Relaxed crystal structures

Pd6Zn2B (Fm-3m), relaxed in r2SCAN:
{"group": "Fm-3m", "cell": {"a": 7.966}, "sites": [["Pd", "24e", 0.2561, 0, 0], ["Zn", "8c", 0.25, 0.25, 0.25], ["B", "4a", 0, 0, 0]]}

Sc2Pt6B (R-3m), relaxed in r2SCAN:
{"group": "R-3m", "cell": {"a": 5.669, "c": 14.771}, "sites": [["Sc", "6c", 0, 0, 0.2541], ["Pt", "18h", 0.1641, 0.8359, 0.5784], ["B", "3a", 0, 0, 0]]}

Li2Pd6B (P4/mmm), relaxed in r2SCAN:
{"group": "P4/mmm", "cell": {"a": 4.164, "c": 7.361}, "sites": [["Li", "2g", 0, 0, 0.2605], ["Pd", "2e", 0, 0.5, 0.5], ["Pd", "2f", 0, 0.5, 0], ["Pd", "2h", 0.5, 0.5, 0.2702], ["B", "1c", 0.5, 0.5, 0]]}

Pd6Tl2B (P4/mmm), relaxed in r2SCAN:
{"group": "P4/mmm", "cell": {"a": 4.256, "c": 7.849}, "sites": [["Pd", "2e", 0, 0.5, 0.5], ["Pd", "2f", 0, 0.5, 0], ["Pd", "2g", 0, 0, 0.2579], ["Tl", "2h", 0.5, 0.5, 0.2619], ["B", "1a", 0, 0, 0]]}

Rh6Pb2B (Fm-3m), relaxed in r2SCAN:
{"group": "Fm-3m", "cell": {"a": 8.127}, "sites": [["Rh", "24e", 0.2555, 0, 0], ["Pb", "8c", 0.25, 0.25, 0.25], ["B", "4a", 0, 0, 0]]}
